Relaxed structures: amorphous SiO2/HfO2 with an oxide layer of 50% Gd and 50% Sn

Each slab has the added oxide between SiO2 below and HfO2 above. Learned potentials melted, quenched and relaxed it. DFT then relaxed only its middle, for up to 12 steps.

A slab (Gd4Hf24O110Si24Sn4), relaxed in r2SCAN:
166
Lattice="10.5 0 0 0 10.5 0 0 0 29" pbc="T T F"
O 9.739 0.756 5.194
O 1.187 9.284 5.324
O 9.006 8.667 5.522
O 8.738 3.546 5.621
O 8.251 6.157 5.606
Si 10.173 9.781 5.78
O 3.973 8.956 5.923
O 6.047 0.08 6.039
O 2.245 6.961 5.981
Si 9.345 2.083 6.105
O 5.645 2.652 6.13
O 3.972 4.904 6.13
O 6.487 8.022 6.192
Si 2.411 8.58 6.196
Si 8.047 7.609 6.319
Si 8.325 4.835 6.542
O 3.032 2.526 6.648
Si 5.438 9.182 6.598
Si 6.451 1.424 6.843
O 0.265 2.458 6.771
Si 4.377 3.445 6.762
Si 2.793 5.747 6.909
O 8.058 1.578 6.965
Si 1.647 2.975 7.403
O 1.712 4.614 7.381
O 6.914 4.845 7.389
O 10.213 9.863 7.401
O 9.506 5.06 7.655
O 2.159 9.079 7.731
O 8.411 7.379 7.928
O 3.34 6.514 8.222
O 5.422 9.258 8.242
O 4.755 3.789 8.322
O 0.404 7.352 8.325
Si 0.667 8.96 8.345
O 5.941 1.275 8.376
Si 9.608 6.411 8.553
O 1.731 2.239 8.832
Si 6.05 4.673 8.77
Si 5.757 10.405 9.356
O 5.377 5.905 9.686
Si 3.671 6.109 9.731
O 6.985 3.78 9.768
O 0.686 9.257 9.928
O 2.805 4.77 9.993
Si 1.88 3.388 10.123
O 9.261 6.351 10.114
O 4.45 0.458 10.215
O 6.798 9.627 10.33
O 0.395 3.832 10.564
O 3.266 7.351 10.689
O 2.913 2.639 11.155
Sn 1.407 7.9 11.201
Gd 7.268 7.564 11.258
Si 7.047 3.697 11.399
Si 3.896 0.295 11.707
Sn 9.869 5.238 11.733
O 7.785 5.057 11.833
O 2.294 0.189 11.902
O 5.482 3.619 11.857
O 1.069 6.19 12.035
O 7.972 2.498 12.078
O 4.559 9.464 12.247
Si 4.026 3.036 12.254
O 10.34 1.21 12.356
O 0.504 9.009 12.564
Si 0.92 0.055 12.748
O 9.028 7.06 12.699
O 4.406 1.49 12.784
O 5.967 7.449 12.942
Si 9.338 2.345 12.991
O 10.044 3.821 13.214
O 3.286 3.908 13.367
Si 5.022 8.593 13.514
O 3.647 8.357 14.336
O 1.146 0.126 14.383
Sn 9.501 7.483 14.55
O 5.883 9.648 14.474
O 9.137 1.923 14.561
O 8.937 9.55 14.732
Si 3.578 4.13 14.972
Gd 5.194 1.315 15.094
O 3.512 5.766 15.132
O 0.819 7.848 15.202
O 4.988 3.432 15.277
Gd 0.169 3.965 15.63
O 9.216 5.63 15.581
O 7.738 7.51 15.58
Hf 2.304 9.054 15.592
Hf 10.059 0.478 15.68
O 2.374 3.345 15.778
O 3.352 0.49 15.878
Sn 7.252 9.356 15.908
Si 4.048 6.42 16.536
O 6.766 0.715 16.558
O 0.321 2.06 16.646
O 5.648 6.514 16.59
Hf 7.514 5.826 16.786
O 1.118 10.136 16.972
O 3.345 7.872 17.057
Hf 2.219 1.508 17.24
O 9.059 10.37 17.349
O 7.129 4.012 17.456
O 3.539 5.24 17.508
O 10.467 4.418 17.884
O 6.678 8.986 17.858
O 10.419 7.963 18.208
O 3.36 0.098 18.51
Hf 7.434 0.346 18.54
O 3.277 2.714 18.561
O 7.87 6.536 18.611
Hf 0.009 9.747 18.808
O 0.891 1.303 19.015
O 8.536 1.98 19.011
O 5.942 1.614 19.174
Hf 3.341 8.377 19.247
Hf 10.363 2.968 19.27
Hf 7.035 3.433 19.282
Gd -0.001 6.188 19.319
Hf 3.39 4.987 19.359
O 2.237 6.68 19.441
O 4.837 6.862 19.391
Hf 6.558 7.783 19.442
Hf 4.053 1.385 19.732
O 8.572 9.629 19.823
O 5.214 4.174 19.947
O 1.54 4.206 19.969
O 8.773 4.302 19.98
O 1.683 9.311 19.953
O 5.161 9.415 19.961
O 3.44 2.836 21.533
O 6.928 2.833 21.536
O 10.415 2.835 21.531
O 3.45 8.088 21.526
O 6.94 8.085 21.531
O 10.43 8.086 21.529
O 3.436 0.115 21.72
O 6.934 0.115 21.729
O 10.431 0.114 21.722
O 3.438 5.362 21.73
O 6.934 5.364 21.735
O 10.432 5.361 21.729
Hf 5.186 4.25 22.022
Hf 8.68 4.249 22.019
Hf 1.683 4.255 22.013
Hf 1.684 9.504 22.006
Hf 5.186 9.5 22.01
Hf 8.682 9.5 22.012
Hf 3.432 1.586 23.114
Hf 6.93 1.587 23.121
Hf 10.427 1.587 23.114
Hf 3.441 6.841 23.114
Hf 6.938 6.84 23.121
Hf 10.436 6.838 23.115
O 1.681 0.446 23.532
O 5.178 0.44 23.537
O 8.683 0.44 23.539
O 1.674 2.885 23.481
O 5.18 2.883 23.499
O 8.674 2.884 23.497
O 1.687 5.699 23.538
O 5.185 5.695 23.546
O 8.689 5.693 23.543
O 1.691 8.139 23.478
O 5.191 8.137 23.489
O 8.687 8.136 23.492

A slab (Gd4Hf24O110Si24Sn4), relaxed in r2SCAN:
166
Lattice="10.5 0 0 0 10.5 0 0 0 29" pbc="T T F"
O 8.508 2.124 5.217
O 8 7.351 5.228
O 0.157 7.94 5.184
O 2.84 7.321 5.267
O 0.565 1.267 5.371
O 5.411 6.386 5.432
O 2.162 9.77 5.381
O 5.884 2.443 5.456
O 3.276 1.653 5.588
O 7.429 4.682 5.585
O 9.048 9.944 5.582
Si 9.534 1 5.85
Si 1.643 8.293 5.764
Si 9.2 8.319 5.834
Si 7.337 3.072 5.89
Si 6.974 6.236 5.903
Si 1.981 0.748 5.997
Si 3.934 6.487 6.126
Si 4.66 1.943 6.406
O 3.195 5.057 6.351
O 4.979 0.571 7.222
O 9.196 7.953 7.436
O 1.437 8.235 7.361
O 9.583 1.3 7.453
O 7.467 2.858 7.498
O 4.41 3.12 7.495
O 7.012 6.582 7.505
O 1.915 0.639 7.642
Si 3.121 4.091 7.639
O 4.149 7.168 7.568
O 1.792 3.168 7.771
O 7.395 0.229 8.068
Si 8.22 1.629 8.256
Si 5.835 0.018 8.475
Si 8.152 7.243 8.465
Si 1.863 1.843 8.734
O 5.575 8.968 8.72
O 3.496 4.907 8.92
Si 4.334 8 8.939
Si 1.624 8.231 8.973
O 8.857 5.937 9.202
O 3.056 8.968 9.209
O 1.788 6.726 9.617
O 3.091 2.248 9.731
O 7.746 8.183 9.682
O 0.673 1.693 9.828
O 8.481 1.925 9.773
O 5.6 0.865 9.869
O 0.517 8.952 9.907
Si 3.094 5.883 10.108
O 4.346 6.938 10.186
Si 8.989 5.384 10.719
Si 3.189 3.153 11.102
O 8.007 4.108 11.065
Si 8.338 2.537 11.233
O 2.913 4.757 11.265
O 10.413 5.085 11.348
Si 7.914 8.133 11.29
Si 5.515 1.442 11.392
Si 0.675 1.675 11.46
O 4.731 2.881 11.504
Si 0.266 9.186 11.511
O 8.427 6.618 11.707
O 9.147 9.146 11.684
O 0.827 0.144 11.947
O 7.096 1.721 11.939
O 9.748 2.251 11.993
O 2.012 2.455 12.049
O 6.654 8.592 12.087
O 4.894 0.522 12.52
O 0.927 8.086 12.496
Gd 10.316 6.166 13.259
O 3.987 8.318 13.46
Gd 7.011 10.092 13.584
O 1.883 5.931 13.947
O 5.162 5.909 14.217
Gd 3.451 0.939 14.336
Sn 2.116 7.931 14.273
O 8.993 10.467 14.325
Si 4.87 7.473 14.534
O 10.045 4.447 14.618
O 1.834 9.861 14.757
O 1.41 1.889 14.924
O 3.899 3.38 14.943
O 5.625 0.406 15.03
O 6.283 8.086 15.138
Gd 1.785 4.082 15.238
Sn 0.093 0.378 15.334
O 6.811 2.959 15.429
O 0.292 7.559 15.36
Hf 5.395 4.51 15.552
O 3.657 7.505 15.716
Hf 8.626 3.806 15.758
O 7.43 5.465 15.915
O 9.583 2.051 16.259
O 3.878 1.156 16.591
Hf 5.883 1.481 16.568
Sn 6.875 7.167 16.939
O 5.041 5.769 17.133
O 10.235 9.887 17.125
Hf 0.23 7.748 17.294
O 1.816 6.216 17.35
O 1.779 3.603 17.542
O 8.622 7.995 17.521
O 5.141 3.244 17.574
O 9.148 4.091 17.632
O 2.038 8.721 17.618
Hf 3.553 7.32 17.765
O 5.384 8.307 17.774
O 6.643 0.341 17.969
Sn 3.244 2.226 18.132
Hf 10.296 2.341 18.129
O 1.454 1.218 18.461
O 7.015 6.082 18.745
O 10.41 6.218 18.944
Hf 8.838 9.769 18.88
O 9.086 1.176 19.001
Hf 5.368 4.715 19.053
Hf 1.689 5.056 19.058
O 3.825 0.599 19.195
O 3.578 5.941 19.244
Hf 5.413 9.768 19.16
Hf 1.989 9.938 19.186
Hf 8.703 5.125 19.272
O 3.546 3.513 19.637
O 3.606 8.657 19.614
O 0.117 8.984 19.556
O 0.107 3.671 19.667
O 7.091 3.749 19.669
O 7.173 8.934 19.711
O 1.858 4.759 21.274
O 5.356 4.766 21.271
O 8.857 4.76 21.269
O 1.859 10.007 21.273
O 5.357 10.015 21.269
O 8.854 10.01 21.27
O 1.856 2.23 21.465
O 5.356 2.238 21.463
O 8.857 2.233 21.465
O 1.856 7.48 21.467
O 5.356 7.488 21.47
O 8.857 7.483 21.46
Hf 0.107 3.347 21.755
Hf 3.606 3.35 21.755
Hf 7.107 3.351 21.752
Hf 0.107 8.596 21.752
Hf 3.605 8.599 21.757
Hf 7.107 8.601 21.753
Hf 1.856 0.761 22.857
Hf 5.356 0.764 22.854
Hf 8.855 0.762 22.855
Hf 1.856 6.01 22.858
Hf 5.356 6.014 22.858
Hf 8.856 6.013 22.852
O 0.106 4.717 23.226
O 3.607 4.718 23.23
O 7.107 4.719 23.226
O 0.105 9.966 23.224
O 3.607 9.968 23.23
O 7.106 9.969 23.228
O 0.106 1.908 23.284
O 3.605 1.91 23.281
O 7.105 1.911 23.279
O 0.103 7.159 23.281
O 3.604 7.16 23.285
O 7.109 7.161 23.28

A slab (Gd4Hf24O110Si24Sn4), relaxed in r2SCAN:
166
Lattice="10.5 0 0 0 10.5 0 0 0 30" pbc="T T F"
O 2.934 7.616 5.47
O 2.021 5.082 5.623
O 2.283 10.496 5.838
O 10.009 3.853 5.989
O 4.697 5.555 6.028
O 1.854 2.555 6.243
O 7.084 4.106 6.244
Si 3.159 6.142 6.154
Si 1.091 3.98 6.422
Si 2.674 8.983 6.352
O 6.705 0.15 6.602
Si 2.622 1.268 6.822
O 4.266 1.364 6.81
Si 8.585 3.684 6.835
O 9.384 10.019 6.799
Si 6.032 5.204 6.918
O 4.204 9.258 6.929
Si 5.177 0.056 7.209
O 8.49 2.088 7.179
O 6.965 6.523 7.171
O 1.292 8.655 7.183
Si 8.154 0.487 7.33
O 9.471 7.399 7.402
Si 10.236 8.835 7.595
O 2.877 6.383 7.741
O 1.141 4.42 7.988
O 8.774 4.814 8.016
Si 8.352 6.4 8.034
O 2.164 1.002 8.382
O 5.543 4.683 8.392
Si 2.068 5.465 8.804
O 5.476 10.496 8.772
O 8.065 0.122 8.908
O 3.902 2.546 9.085
O 10.206 9.215 9.175
Si 4.662 3.899 9.479
O 8.078 6.683 9.616
Si 2.617 1.774 9.763
O 3.405 4.942 9.8
O 1.175 6.347 9.772
Si 9.262 10.286 9.978
Si 5.605 9.859 10.197
O 6.699 8.699 10.272
O 9.813 1.252 10.409
O 1.811 2.93 10.59
O 4.24 9.096 10.564
Si 6.991 7.17 10.756
O 2.861 0.727 10.928
O 5.385 3.467 10.872
O 5.703 6.191 10.903
O 5.913 0.676 11.087
O 8.996 9.501 11.368
O 7.717 2.526 11.458
Si 6.151 2.184 11.621
Si 9.285 2.2 11.646
O 10.079 3.63 11.625
O 1.901 8.83 11.605
Si 3.18 9.777 11.606
Gd 0.55 7.261 11.663
Si 1.179 3.716 11.879
Sn 4.019 5.83 11.921
O 1.846 5.197 12.021
O 7.813 7.394 12.172
Si 8.259 8.91 12.718
O 9.577 1.381 13.003
O 3.966 9.991 12.998
O 5.603 2.132 13.146
O 7.1 9.835 13.305
O 1.438 3.084 13.4
O 4.049 4.852 13.65
O 9.509 8.651 13.709
O 1.322 7.532 13.937
Sn 5.538 0.302 14.119
O 7.192 5.103 14.445
Sn 10.486 1.899 14.651
O 9.668 6.292 14.708
Si 10.422 7.73 14.733
Sn 2.495 4.12 14.876
O 9.349 3.678 15.008
Gd 5.79 3.542 15.111
Si 8.586 5.159 15.179
Gd 3.324 7.772 15.209
O 1.399 0.743 15.355
O 4.742 9.56 15.386
O 3.733 2.722 15.456
O 6.488 1.321 15.647
O 2.512 5.763 15.973
O 1.091 3.29 16.22
O 0.12 8.399 16.184
O 9.344 1.412 16.265
O 5.109 7.437 16.594
O 8.494 5.171 16.833
O 5.435 4.801 16.917
Hf 9.604 3.334 17.147
Hf 1.857 1.474 17.197
O 2.893 8.69 17.165
O 6.998 9.408 17.265
O 3.727 0.734 17.449
Hf 7.685 0.905 17.38
Hf 4.906 9.606 17.38
Si 5.313 6.213 17.617
Hf 1.065 8.692 17.888
O 7.939 2.857 18.099
Gd 2.27 5.038 18.137
O 2.723 2.917 18.318
O 1.281 0.057 18.507
O 0.156 2.196 18.523
O 1.06 6.855 18.514
O 6.046 0.872 18.582
O 10.159 4.63 18.643
O 6.562 6.61 18.646
O 4.032 6.297 18.67
O 8.847 10.3 18.791
Hf 4.465 2.085 18.899
Hf 8.116 5.254 19.074
Hf 7.554 8.688 19.086
O 5.288 8.921 19.312
O 8.845 7.127 19.369
O 4.929 3.797 19.675
O 0.221 8.798 19.958
Hf 10.48 0.309 20.131
Hf 0.177 3.429 20.289
Hf 0.224 6.811 20.329
Hf 4.532 7.326 20.294
O 1.653 5.126 20.415
O 3.987 1.208 20.565
O 2.767 8.049 20.65
O 1.392 1.824 20.664
O 7.113 4.643 20.719
O 9.282 1.906 20.82
O 9.478 5.165 20.852
O 7.158 9.379 20.853
Hf 5.396 10.487 21.459
Hf 5.36 3.867 21.564
O 4.343 5.775 21.609
O 6.207 2.021 21.764
O 6.776 7.014 21.872
O 4.784 8.511 22.084
O 1.257 10.32 22.083
O 0.892 3.676 22.208
O 1.111 6.935 22.223
O 9.268 10.295 22.206
Hf 2.468 1.683 22.345
Hf 8.074 1.541 22.497
O 3.517 3.502 22.497
Hf 2.411 5.296 22.522
Hf 8.107 5.363 22.462
O 9.154 7.154 22.46
Hf 2.699 8.72 22.531
O 8.763 3.459 22.702
O 3.695 0.144 22.769
Hf 7.77 8.663 22.868
O 6.767 10.457 22.866
O 6.198 4.876 23.242
Hf 5.325 6.74 23.321
O 3.329 6.887 23.583
Hf 0.075 10.393 23.796
Hf 10.399 3.508 23.902
Hf 0.014 7.046 23.921
O 1.288 1.725 24.008
O 9.283 1.543 24.189
O 1.28 5.151 24.231
O 9.304 5.334 24.242
O 1.368 8.771 24.161
O 6.6 7.867 24.273
O 9.341 8.804 24.346

A slab (Gd4Hf24O110Si24Sn4), relaxed in r2SCAN:
166
Lattice="10.5 0 0 0 10.5 0 0 0 29" pbc="T T F"
O 0.076 7.246 5.005
O 2.615 6.814 5.181
O 7.717 6.801 5.534
O 3.907 4.44 5.585
O 1.752 9.341 5.646
O 5.443 2.107 5.671
O 6.523 4.466 5.722
O 3.986 0.092 5.831
O 5.176 6.732 5.823
Si 1.427 7.761 5.756
Si 9.23 7.217 5.934
Si 3.738 6.014 6.013
O 6.92 10.473 6.017
Si 5.208 3.607 6.148
O 9.103 8.836 6.119
Si 6.545 5.991 6.29
Si 5.449 0.635 6.351
Si 2.524 10.424 6.578
O 1.488 1.186 6.804
Si 8.323 10.082 6.787
O 9.348 0.839 6.989
O 10.342 3.313 7.018
O 9.539 5.99 6.978
O 1.266 7.563 7.373
Si 0.108 1.765 7.499
O 3.376 6.123 7.598
O 5.057 3.62 7.765
Si 10.142 4.735 7.798
O 6.45 5.825 7.94
O 5.37 0.556 7.97
O 2.964 9.984 8.097
O 7.96 9.428 8.214
O 1.083 5.178 8.409
Si 2.001 6.512 8.369
Si 5.653 4.68 8.828
Si 4.172 0.146 8.976
O 9.198 4.288 9.025
O 0.174 1.555 9.112
O 6.786 4.091 9.8
O 4.52 5.213 9.849
O 2.205 7.21 9.766
Si 8.1 9.753 9.793
O 3.699 1.37 9.917
O 4.75 9.472 9.965
O 9.698 9.751 10.129
O 7.441 0.662 10.321
Si 8.289 4.221 10.33
Si 0.155 0.561 10.408
O 7.246 8.621 10.588
O 1.676 0.038 10.746
Si 5.7 8.737 11.046
Si 2.707 1.305 11.219
O 8.359 2.931 11.34
O 8.761 5.447 11.268
O 5.088 7.293 11.339
Si 4.573 5.758 11.374
Si 7.339 1.639 11.621
O 2.068 2.683 11.651
Gd 1.945 7.737 11.721
O 10.221 1.222 11.767
O 5.862 2.233 11.866
O 3.115 5.823 12.079
O 5.587 4.868 12.256
O 3.424 0.579 12.49
O 0.407 6.509 12.547
O 5.611 9.564 12.465
Si 9.593 5.593 12.654
O 7.912 1.078 13.036
Si 5.478 3.397 12.972
O 10.202 4.13 13.167
Sn 9.559 2.212 13.311
Gd 2.187 4.172 13.3
Si 4.286 10.012 13.279
O 4.031 3.147 13.536
O 3.308 8.659 13.45
O 8.502 6.23 13.669
O 6.547 3.401 14.176
O 0.506 1.375 14.52
O 4.525 10.472 14.811
O 3.038 6.173 15.198
Si 8.318 6.72 15.184
O 8.786 2.7 15.262
Hf 3.189 8.067 15.38
O 2.418 3.386 15.549
O 7.131 7.81 15.516
O 9.716 7.206 15.775
Gd 2.658 1.284 15.899
O 7.613 5.493 16.02
Hf 7.01 3.475 16.058
O 1.626 9.03 16.09
O 9.044 10.003 16.139
Sn 9.886 1.342 16.213
Gd 6.352 10.018 16.214
O 4.872 8.251 16.364
O 5.239 4.619 16.475
Hf 5.892 6.533 16.737
Sn 3.101 4.753 16.776
O 6.497 1.682 16.937
Hf 10.357 8.683 16.889
O 1.012 1.397 17.371
O 1.304 5.323 17.428
O 3.786 0.17 17.542
O 3.971 6.364 17.815
O 9.007 1.694 17.952
O 7.628 3.854 18.095
O 3.19 3.348 18.38
O 6.868 6.839 18.489
O 10.26 7.284 18.477
O 6.931 9.995 18.482
O 10.495 9.867 18.615
Hf 7.265 1.583 18.878
Hf 0.299 5.248 19.035
Hf 0.08 1.457 19.321
Hf 3.491 10.082 19.32
O 0.226 3.371 19.359
O 2.233 8.489 19.549
Hf 7.055 4.97 19.558
O 6.003 3.18 19.742
Hf 3.573 6.921 19.661
Hf 6.931 8.469 19.741
O 4.848 8.566 19.754
Sn 4.115 2.662 19.89
Hf 0.101 8.478 19.972
O 1.971 0.762 20.134
O 5.008 0.818 20.085
O 8.756 0.996 20.218
O 8.846 5.542 20.164
O 5.22 5.778 20.227
O 1.852 5.869 20.168
O 8.716 8.696 20.4
O 0.052 2.004 21.802
O 3.543 2.004 21.801
O 7.049 2 21.799
O 7.049 7.246 21.781
O 0.055 7.252 21.783
O 3.538 7.252 21.784
O 0.051 4.722 21.994
O 3.55 4.723 21.995
O 7.05 4.717 21.985
O 0.053 9.976 21.985
O 3.549 9.977 21.985
O 7.05 9.972 21.978
Hf 1.8 0.595 22.282
Hf 5.301 0.59 22.277
Hf 8.802 0.589 22.278
Hf 1.8 5.84 22.273
Hf 5.301 5.834 22.268
Hf 8.8 5.833 22.268
Hf 0.05 3.252 23.389
Hf 3.55 3.253 23.388
Hf 7.05 3.25 23.385
Hf 0.052 8.499 23.369
Hf 3.549 8.501 23.37
Hf 7.051 8.498 23.364
O 1.799 7.207 23.748
O 5.299 7.205 23.735
O 8.802 7.202 23.736
O 1.799 1.957 23.764
O 5.301 1.954 23.755
O 8.8 1.952 23.757
O 1.8 4.402 23.808
O 5.303 4.399 23.807
O 8.797 4.398 23.806
O 1.801 9.649 23.801
O 5.303 9.645 23.796
O 8.799 9.643 23.794

A slab (Gd4Hf24O110Si24Sn4), relaxed in r2SCAN:
166
Lattice="10.5 0 0 0 10.5 0 0 0 29" pbc="T T F"
O 3.533 9.895 5.006
O 1.272 0.677 5.095
O 3.287 2.171 5.062
O 9.991 2.781 5.449
O 3.229 7.18 5.356
Si 2.821 0.724 5.609
O 2.45 4.68 5.573
O 5.011 3.895 5.75
O 9.232 0.253 5.798
Si 0.002 1.269 5.856
O 7.404 2.807 5.906
Si 3.462 3.5 5.969
Si 3.416 8.642 6.037
Si 2.376 6.126 6.267
Si 8.826 3.444 6.377
O 0.836 6.633 6.429
O 8.62 5.064 6.476
Si 6.089 3.212 6.753
O 1.993 8.897 6.833
O 7.237 9.408 6.924
O 4.726 8.61 6.97
Si 8.752 9.887 7.098
O 3.221 0.674 7.215
O 6.768 6.92 7.17
O 9.786 8.64 7.27
O 0.48 1.343 7.416
Si 0.744 7.982 7.359
O 5.498 1.942 7.575
O 3.233 3.182 7.568
Si 7.53 5.58 7.592
Si 6.188 8.374 7.588
O 6.457 4.384 7.805
O 3.021 6.167 7.782
O 9.069 2.975 7.919
Si 3.953 1.817 8.117
O 8.807 0.345 8.417
Si 9.789 1.639 8.476
O 1.179 7.599 8.896
O 8.246 5.758 9.04
Si 2.557 6.783 9.223
O 6.197 8.548 9.175
O 3.205 1.692 9.61
O 0.248 1.912 9.77
O 3.822 7.66 9.758
Si 5.362 7.655 10.232
Si 1.725 1.518 10.424
O 2.294 5.745 10.414
O 6.056 6.201 10.396
Si 7.586 5.613 10.517
O 1.593 10.434 10.748
O 7.482 4.039 11.028
O 8.496 6.396 11.571
O 5.513 8.433 11.612
O 4.013 4.221 11.727
O 1.724 2.311 11.868
Si 2.875 5.322 11.873
O 7.982 1.615 11.981
O 9.921 3.523 11.974
O 8.397 9.516 11.989
Si 8.378 3.196 12.144
O 0.66 8.012 12.36
Sn 1.655 9.68 12.533
Sn 9.232 7.854 12.646
O 1.604 4.802 12.719
O 3.506 6.612 12.736
Si 7.709 0.226 12.793
Si 0.836 3.371 12.791
Si 5.05 9.365 12.813
O 3.575 9.92 12.786
O 6.057 0.135 12.881
Gd 5.454 3.407 12.993
O 5.871 5.623 13.541
O 7.722 3.593 13.561
Si 4.691 6.665 13.848
O 1.081 0.073 14.13
O 5.176 8.286 14.082
O 8.15 0.183 14.325
O 0.506 3.106 14.328
O 8.656 7.282 14.369
O 4.486 3.338 14.862
Gd 7.841 5.368 14.871
O 4.242 6.449 15.398
Si 8.269 0.014 15.938
Sn 1.212 10.446 16.09
O 9.783 9.995 16.223
Hf 4.429 4.518 16.329
Gd 0.534 3.735 16.417
Gd 4.864 8.298 16.503
O 2.636 9.067 16.539
O 7.872 1.458 16.561
O 6.334 5.189 16.555
O 7.184 9.428 16.625
O 1.804 1.785 16.654
O 2.468 5.002 16.732
O 9.032 5.01 16.686
O 4.277 3.477 18.125
O 6.412 7.279 18.07
O 9.733 2.961 18.183
Hf 7.682 5.495 18.158
O 3.844 7.228 18.263
O 1.174 10.463 18.3
O 3.802 0.043 18.379
O 1.251 7.099 18.396
O 8.972 7.173 18.362
Hf 8.047 1.94 18.48
O 8.795 0.018 18.617
Hf 2.447 1.725 18.638
O 1.624 3.587 18.646
O 7.034 3.636 18.597
Hf 7.81 8.756 18.56
Sn 2.42 5.467 18.716
Hf 2.364 8.794 18.699
O 6.279 1.572 19.617
Hf 5.362 3.562 19.791
Hf 5.161 7.125 19.831
O 6.214 9.015 19.808
Hf 10.31 0.034 19.942
O 6.235 5.469 19.895
Hf 10.293 7.019 19.903
Hf 4.992 0.126 19.956
Hf 10.484 3.54 19.962
O 1.06 1.674 20.126
O 9.008 5.217 20.136
O 3.777 5.348 20.216
O 0.997 5.368 20.224
O 0.933 8.822 20.164
O 3.786 1.882 20.307
O 3.68 8.792 20.339
O 9.011 1.872 20.396
O 8.921 8.739 20.383
O 4.853 0.067 21.977
O 10.105 0.057 21.991
O 4.854 3.564 21.977
O 10.107 3.559 21.994
O 4.855 7.066 21.974
O 10.106 7.061 21.994
O 2.326 0.061 22.172
O 7.579 0.07 22.184
O 2.329 3.564 22.175
O 7.58 3.567 22.182
O 2.326 7.064 22.171
O 7.583 7.069 22.183
Hf 3.446 1.814 22.458
Hf 8.697 1.817 22.478
Hf 3.445 5.316 22.458
Hf 8.697 5.317 22.478
Hf 3.445 8.814 22.456
Hf 8.697 8.82 22.477
Hf 0.864 0.06 23.571
Hf 6.105 0.069 23.566
Hf 0.866 3.561 23.573
Hf 6.107 3.568 23.565
Hf 0.865 7.062 23.573
Hf 6.107 7.069 23.562
O 4.816 1.821 23.934
O 10.074 1.811 23.947
O 4.814 5.321 23.932
O 4.814 8.819 23.93
O 10.07 8.817 23.95
O 2.016 1.81 23.99
O 7.257 1.82 24
O 2.012 5.315 23.99
O 7.254 5.319 23.995
O 10.069 5.309 23.951
O 2.014 8.809 23.99
O 7.254 8.82 23.996
